Relaxed point defects in Nb3B2 (P4/mbm)

Each is one defect in a periodic cell, named by the atoms that it adds and removes. Nearby atoms may have rearranged, and its site needn't be the most stable one. Unless it was free, the lattice is the bulk crystal's, which may come from another functional.

Ni in place of one Nb atom (B24Nb35Ni), relaxed in r2SCAN:
60
Lattice="-6.2058 -6.2058 -3.2963 -12.4117 0 -6.5926 0 0 -9.8889" pbc="T T T"
Nb -16.632 -5.116 -18.138
B -14.87 -5.546 -16.491
B -13.066 -2.432 -16.482
Nb -16.622 -5.095 -14.83
Nb -10.414 -5.084 -14.834
Nb -13.52 -4.208 -14.83
Nb -11.318 -1.982 -14.845
Nb -18.613 -6.205 -13.186
Nb -12.406 -6.202 -13.185
B -14.865 -5.547 -13.173
B -8.637 -5.545 -13.184
B -11.751 -3.742 -13.194
Nb -15.51 -3.1 -13.184
Nb -9.298 -3.108 -13.185
B -6.848 -2.465 -13.183
B -13.066 -2.445 -13.188
B -9.96 -0.658 -13.188
Nb -16.63 -5.113 -11.523
Nb -10.414 -5.09 -11.534
Nb -13.514 -4.206 -11.534
Nb -7.29 -4.22 -11.546
Nb -11.3 -1.987 -11.537
Nb -5.083 -1.988 -11.535
Nb -8.198 -1.104 -11.538
Ni -18.615 -6.204 -9.887
Nb -12.409 -6.205 -9.886
Nb -6.202 -6.202 -9.885
B -14.876 -5.558 -9.886
B -8.649 -5.545 -9.893
B -5.542 -3.755 -9.893
B -11.751 -3.746 -9.876
Nb -15.518 -3.11 -9.886
Nb -9.305 -3.101 -9.888
Nb -3.091 -3.091 -9.889
B -6.858 -2.456 -9.899
B -13.067 -2.446 -9.882
B -9.96 -0.656 -9.882
B -3.734 -0.644 -9.888
Nb -1.98 -1.089 -8.252
Nb -10.411 -5.097 -8.237
Nb -13.526 -4.213 -8.239
Nb -7.309 -4.214 -8.237
Nb -11.319 -1.981 -8.229
Nb -5.095 -1.995 -8.241
Nb -8.195 -1.111 -8.241
Nb -12.407 -6.203 -6.591
B -8.649 -5.543 -6.587
B -5.543 -3.757 -6.586
B -11.761 -3.736 -6.592
Nb -9.311 -3.094 -6.59
B -6.858 -2.459 -6.581
B -9.971 -0.657 -6.591
B -3.745 -0.654 -6.602
Nb -7.291 -4.22 -4.93
Nb -5.089 -1.994 -4.945
Nb -8.196 -1.117 -4.941
Nb -1.987 -1.106 -4.945
B -5.543 -3.768 -3.293
B -3.739 -0.655 -3.284
Nb -1.978 -1.085 -1.636

Ni in place of one B atom (B23Nb36Ni), relaxed in r2SCAN:
60
Lattice="-6.2058 -6.2058 -3.2963 -12.4117 0 -6.5926 0 0 -9.8889" pbc="T T T"
Nb -16.62 -5.103 -18.127
Nb -18.611 -6.203 -16.483
Nb -12.442 -6.195 -16.478
B -14.866 -5.55 -16.481
B -13.058 -2.451 -16.476
Nb -16.615 -5.1 -14.831
Nb -10.414 -5.041 -14.791
Nb -13.524 -4.207 -14.83
Nb -11.304 -1.989 -14.832
Nb -12.407 -6.204 -13.184
Nb -6.203 -6.201 -13.178
B -14.858 -5.552 -13.185
B -8.653 -5.549 -13.181
B -11.759 -3.752 -13.183
Nb -9.304 -3.1 -13.18
B -13.057 -2.452 -13.185
B -6.856 -2.449 -13.182
B -9.957 -0.653 -13.182
Nb -16.623 -5.099 -11.537
Nb -10.408 -5.1 -11.533
Nb -13.513 -4.215 -11.537
Nb -7.317 -4.215 -11.536
Nb -11.294 -1.997 -11.537
Nb -5.137 -2.036 -11.488
Nb -8.202 -1.106 -11.534
B -14.857 -5.558 -9.887
B -8.651 -5.553 -9.89
B -11.757 -3.75 -9.891
B -5.55 -3.766 -9.878
Nb -15.502 -3.136 -9.889
Nb -9.304 -3.1 -9.89
Nb -3.101 -3.1 -9.887
B -13.059 -2.449 -9.89
B -6.866 -2.448 -9.878
B -9.954 -0.653 -9.887
B -3.749 -0.646 -9.899
Nb -12.39 -0.003 -9.89
Nb -10.411 -5.043 -8.281
Nb -13.513 -4.206 -8.239
Nb -7.301 -4.202 -8.238
Nb -11.298 -1.988 -8.239
Nb -5.094 -1.993 -8.24
Nb -8.201 -1.101 -8.238
Nb -1.995 -1.102 -8.24
B -8.571 -5.471 -6.591
B -11.757 -3.753 -6.588
B -5.548 -3.764 -6.602
Nb -9.309 -3.084 -6.592
Nb -3.1 -3.1 -6.59
B -6.865 -2.447 -6.603
B -3.747 -0.65 -6.58
B -9.962 -0.649 -6.591
Nb -6.199 0 -6.592
Nb -5.138 -2.038 -4.991
Nb -1.935 -1.107 -4.983
Nb -7.309 -4.205 -4.943
Nb -8.2 -1.11 -4.945
B -5.551 -3.754 -3.293
Ni -3.795 -0.693 -3.294
Nb -1.938 -1.103 -1.606
